Relaxed surfaces of LuInO3 (P63cm)

Miller indices refer to the conventional cell with roughly a = 6.2 Å, c = 12.2 Å. A slab's termination, or an adsorbate's site, needn't be the most stable one. Unless it was free, the lattice is the bulk crystal's, which may come from another functional.

A (11-20) slab (24 In, 24 Lu and 72 O atoms), relaxed in r2SCAN:
120
Lattice="10.7419 0 0 0 12.1894 0 0 0 26.99" pbc="T T F"
O 0 1.411 7.72
O 3.697 1.297 7.923
O 7.045 1.297 7.923
In 3.577 3.324 7.929
In 7.165 3.324 7.929
In 0 3.442 7.925
O 3.44 5.341 7.864
O 7.302 5.341 7.864
O 0 5.447 8.034
O 1.797 8.836 8.737
O 8.945 8.836 8.737
O 5.371 10.105 8.785
Lu 5.371 0.144 8.923
Lu 1.748 0.669 8.977
Lu 8.994 0.669 8.977
O 1.785 3.025 8.999
O 8.957 3.025 8.999
O 5.371 3.685 8.999
Lu 5.371 5.986 9.013
Lu 1.826 6.556 8.951
Lu 8.916 6.556 8.951
In 0 9.419 9.61
In 3.575 9.461 9.626
In 7.167 9.461 9.626
O 0 11.564 9.596
O 3.818 7.31 9.77
O 6.924 7.31 9.77
O 3.317 11.579 9.945
O 7.425 11.579 9.945
O 0 7.272 10.087
O 5.371 1.226 10.779
O 1.998 5.466 10.862
O 8.744 5.466 10.862
O 1.598 1.283 11.057
O 9.144 1.283 11.057
In 5.371 3.324 11.059
In 1.797 3.4 11.053
In 8.945 3.4 11.053
O 5.371 5.413 11.157
O 3.578 9.093 11.802
O 7.164 9.093 11.802
O 0 9.875 11.782
Lu 3.595 6.665 11.941
Lu 7.147 6.665 11.941
Lu 0 0.025 11.962
Lu 3.56 0.475 11.964
Lu 7.181 0.475 11.964
O 0 3.843 12.044
Lu 0 6.189 11.965
O 3.575 2.946 12.05
O 7.167 2.946 12.05
O 5.371 11.553 12.747
In 1.784 9.448 12.84
In 8.958 9.448 12.84
In 5.371 9.48 12.842
O 1.649 7.343 12.878
O 9.092 7.343 12.878
O 1.934 11.524 13.08
O 8.808 11.524 13.08
O 5.371 7.385 13.164
O 0 1.291 13.826
O 3.437 5.429 13.91
O 7.305 5.429 13.91
O 3.721 1.248 14.112
O 7.02 1.248 14.112
In 0 3.386 14.148
In 3.587 3.353 14.15
In 7.154 3.353 14.15
O 0 5.458 14.243
O 1.796 9.041 14.94
O 8.946 9.041 14.94
O 5.371 9.937 14.946
Lu 5.371 0.095 15.025
Lu 1.776 0.57 15.049
Lu 8.966 0.57 15.049
Lu 5.371 6.119 15.028
Lu 1.811 6.57 15.026
Lu 8.931 6.57 15.026
O 1.793 2.999 15.188
O 8.949 2.999 15.188
O 5.371 3.78 15.208
O 0 11.508 15.833
O 3.773 7.377 15.934
O 6.969 7.377 15.934
In 0 9.419 15.931
In 3.574 9.495 15.938
In 7.168 9.495 15.938
O 3.373 11.56 16.128
O 7.368 11.56 16.128
O 0 7.321 16.211
O 5.371 1.178 16.903
O 2.054 5.485 17.045
O 8.688 5.485 17.045
O 1.553 1.215 17.22
O 9.189 1.215 17.22
In 5.371 3.324 17.38
In 1.796 3.366 17.364
In 8.946 3.366 17.364
O 5.371 5.469 17.394
Lu 3.545 0.462 18.039
Lu 7.197 0.462 18.039
Lu 3.623 6.764 18.013
Lu 7.119 6.764 18.013
O 3.586 9.12 17.991
O 7.156 9.12 17.991
O 0 9.78 17.991
Lu 0 12.081 17.977
Lu 0 6.239 18.067
O 0 4.01 18.205
O 3.574 2.741 18.253
O 7.168 2.741 18.253
O 5.371 11.542 18.956
O 1.674 7.391 19.067
O 9.068 7.391 19.067
In 1.794 9.419 19.061
In 8.948 9.419 19.061
In 5.371 9.537 19.065
O 1.931 11.436 19.126
O 8.811 11.436 19.126
O 5.371 7.506 19.27

A (21-30) slab (36 In, 36 Lu and 108 O atoms), relaxed in r2SCAN:
180
Lattice="12.1894 0 0 0 16.4085 0 0 0 28.3701" pbc="T T F"
O 5.349 13.482 7.808
O 1.261 13.151 7.898
In 3.298 13.456 7.9
O 8.914 14.982 8.303
O 5.327 9.659 8.518
In 3.31 9.815 8.548
O 1.287 9.873 8.51
O 2.83 15.401 8.457
Lu 6.697 14.999 8.65
Lu 0.582 15.182 8.72
O 11.451 0.452 8.9
O 1.414 6.231 9.021
O 10.125 11.634 9.03
In 9.427 0.45 9.068
In 3.448 6.283 9.222
Lu 0.168 11.682 9.202
O 3.666 11.8 9.229
O 7.396 0.646 9.261
O 5.452 6.325 9.32
Lu 5.952 11.718 9.294
In 9.502 13.502 9.628
O 8.837 8.179 9.654
O 5.35 2.983 9.789
O 7.337 13.34 9.799
O 1.341 2.674 9.933
In 3.36 2.761 9.915
Lu 0.675 8.175 9.927
O 3.028 8.243 9.929
Lu 6.556 8.26 9.883
O 11.604 13.832 9.899
In 9.466 10.068 10.23
O 8.835 4.687 10.321
O 7.31 10.363 10.312
O 5.477 15.374 10.401
In 3.384 15.638 10.448
O 3.036 4.742 10.612
Lu 6.545 4.702 10.574
Lu 0.688 4.755 10.575
O 11.583 9.883 10.598
O 1.253 15.822 10.634
In 9.421 6.603 10.877
O 11.564 6.582 10.865
Lu 6.205 1.2 11.041
O 1.237 12.052 11.033
Lu 0.059 1.238 11.064
O 9.891 1.189 11.06
O 3.843 1.125 11.19
O 7.28 6.705 11.345
In 3.32 12.138 11.279
O 5.403 12.141 11.389
In 9.428 3.192 11.631
O 5.467 8.792 11.727
O 9.1 14.06 11.704
O 7.318 2.914 11.766
O 11.538 3.363 11.789
In 3.403 8.627 11.948
Lu 0.494 14.08 11.899
O 2.976 14.11 11.869
Lu 6.645 14.064 11.881
O 1.291 8.418 11.995
O 9.095 10.523 12.352
In 9.455 16.035 12.424
O 7.341 16.144 12.371
O 5.468 4.89 12.49
Lu 0.485 10.517 12.529
Lu 6.666 10.563 12.491
In 3.397 5.091 12.632
O 1.271 5.269 12.595
O 2.957 10.556 12.603
O 11.52 15.877 12.639
O 1.265 1.539 12.953
O 9.877 6.994 13.016
O 11.553 12.435 12.966
In 9.481 12.478 13.053
In 3.375 1.533 13.221
Lu 0.022 7.022 13.173
Lu 6.187 7.043 13.183
O 3.833 7.047 13.259
O 5.446 1.593 13.406
O 7.384 12.54 13.361
O 9.079 3.505 13.747
In 9.454 8.952 13.712
O 5.438 14.584 13.735
O 7.349 8.837 13.769
Lu 0.5 3.489 13.857
O 2.956 3.493 13.899
Lu 6.623 3.475 13.858
O 11.529 9.134 13.92
In 3.36 14.466 13.941
O 1.264 14.316 13.985
In 9.454 5.458 14.43
O 7.359 5.609 14.385
O 5.434 10.791 14.45
Lu 0.528 0.041 14.512
Lu 6.594 0.027 14.513
O 9.05 0.023 14.471
O 2.985 0.011 14.623
O 11.533 5.341 14.635
O 1.255 11.087 14.601
In 3.359 10.973 14.659
O 11.541 1.924 14.964
O 1.289 7.385 15.009
In 9.47 1.983 15.149
O 9.928 12.877 15.111
Lu 0.093 12.882 15.187
Lu 6.117 12.902 15.197
In 3.387 7.447 15.317
O 7.36 1.977 15.417
O 5.459 7.489 15.404
O 3.782 12.931 15.354
O 5.425 4.048 15.731
In 9.492 14.834 15.738
Lu 6.58 9.408 15.841
O 9.052 9.369 15.767
O 7.366 14.655 15.775
In 3.361 3.89 15.946
Lu 0.571 9.362 15.879
O 11.562 15.034 15.88
O 1.247 3.781 15.999
O 3.001 9.401 16.018
In 9.498 11.298 16.422
O 7.386 11.507 16.375
Lu 6.589 5.845 16.471
O 9.071 5.815 16.501
Lu 0.55 5.86 16.489
O 5.443 0.153 16.581
O 1.223 0.602 16.604
O 11.562 11.132 16.643
In 3.333 0.324 16.739
O 3.005 5.865 16.666
O 11.498 7.784 16.981
O 1.186 13.22 17.025
In 9.415 7.787 17.091
O 9.938 2.391 17.18
Lu 0.11 2.316 17.329
O 3.796 2.327 17.31
Lu 6.153 2.278 17.306
O 7.332 7.873 17.337
In 3.327 13.321 17.493
O 5.469 13.343 17.505
O 7.348 4.103 17.736
O 5.488 10.042 17.772
Lu 0.45 15.223 17.796
Lu 6.782 15.17 17.795
O 9.131 15.182 17.758
In 9.479 4.287 17.922
O 11.572 4.55 17.969
O 2.74 15.238 18.049
O 1.215 9.562 18.058
In 3.371 9.856 18.14
O 7.435 0.842 18.437
Lu 6.769 11.75 18.443
O 9.123 11.682 18.441
In 9.454 0.755 18.455
O 5.51 6.092 18.471
Lu 0.462 11.665 18.487
O 11.445 0.533 18.582
O 1.242 6.585 18.571
In 3.407 6.423 18.742
O 2.742 11.746 18.716
O 11.547 13.6 19.05
O 1.301 2.87 19.109
O 9.76 8.125 19.141
Lu 12.047 8.207 19.076
In 9.543 13.641 19.148
Lu 6.262 8.243 19.168
In 3.333 3.066 19.302
O 4.03 8.291 19.34
O 7.509 13.693 19.349
O 5.356 3.065 19.471
Lu 6.677 4.742 19.65
Lu 0.602 4.925 19.72
In 9.405 10.109 19.822
O 8.925 4.524 19.913
O 7.381 10.051 19.86
O 11.421 10.266 19.852
O 2.819 4.942 20.067
In 9.393 6.468 20.47
O 7.356 6.774 20.472
O 11.444 6.443 20.562

A (10-10) slab (12 In, 12 Lu and 36 O atoms), relaxed in r2SCAN:
60
Lattice="6.2018 0 0 0 12.1894 0 0 0 24.553" pbc="T T F"
O 5.984 2.822 7.732
O 1.714 5.354 7.707
O 0.217 8.917 7.732
O 4.488 11.449 7.707
In 1.809 3.331 7.855
In 4.393 9.426 7.855
O 2.08 1.303 7.968
O 4.121 7.398 7.968
Lu 6.134 0.594 8.067
Lu 0.068 6.689 8.067
Lu 3.091 0.075 9.513
In 5.109 3.376 9.528
Lu 3.111 6.169 9.513
In 1.092 9.47 9.528
O 3.058 3.817 9.562
O 5.342 5.474 9.608
O 3.144 9.912 9.562
O 0.86 11.569 9.608
O 4.943 1.245 9.695
O 1.259 7.34 9.695
O 2.166 1.273 11.203
O 4.036 7.368 11.203
O 6.176 2.999 11.345
O 0.026 9.093 11.345
In 2.056 3.377 11.387
In 4.146 9.472 11.387
Lu 0.003 0.521 11.457
Lu 6.199 6.615 11.457
O 1.961 5.445 11.563
O 4.241 11.54 11.563
O 5.062 5.445 12.99
O 1.14 11.54 12.99
Lu 3.104 0.521 13.096
Lu 3.098 6.615 13.096
O 3.075 2.999 13.208
In 5.157 3.377 13.166
O 3.127 9.093 13.208
In 1.045 9.472 13.166
O 5.267 1.273 13.35
O 0.935 7.368 13.35
O 1.842 1.245 14.858
O 2.241 5.474 14.945
O 4.359 7.34 14.858
O 3.961 11.569 14.945
Lu 6.192 0.075 15.04
In 2.009 3.376 15.025
O 6.159 3.817 14.991
Lu 0.01 6.169 15.04
In 4.193 9.47 15.025
O 0.043 9.912 14.991
Lu 3.033 0.594 16.486
Lu 3.169 6.689 16.486
O 5.181 1.303 16.585
O 1.021 7.398 16.585
In 4.91 3.331 16.698
In 1.292 9.426 16.698
O 2.883 2.822 16.821
O 4.815 5.354 16.846
O 3.318 8.917 16.821
O 1.387 11.449 16.846
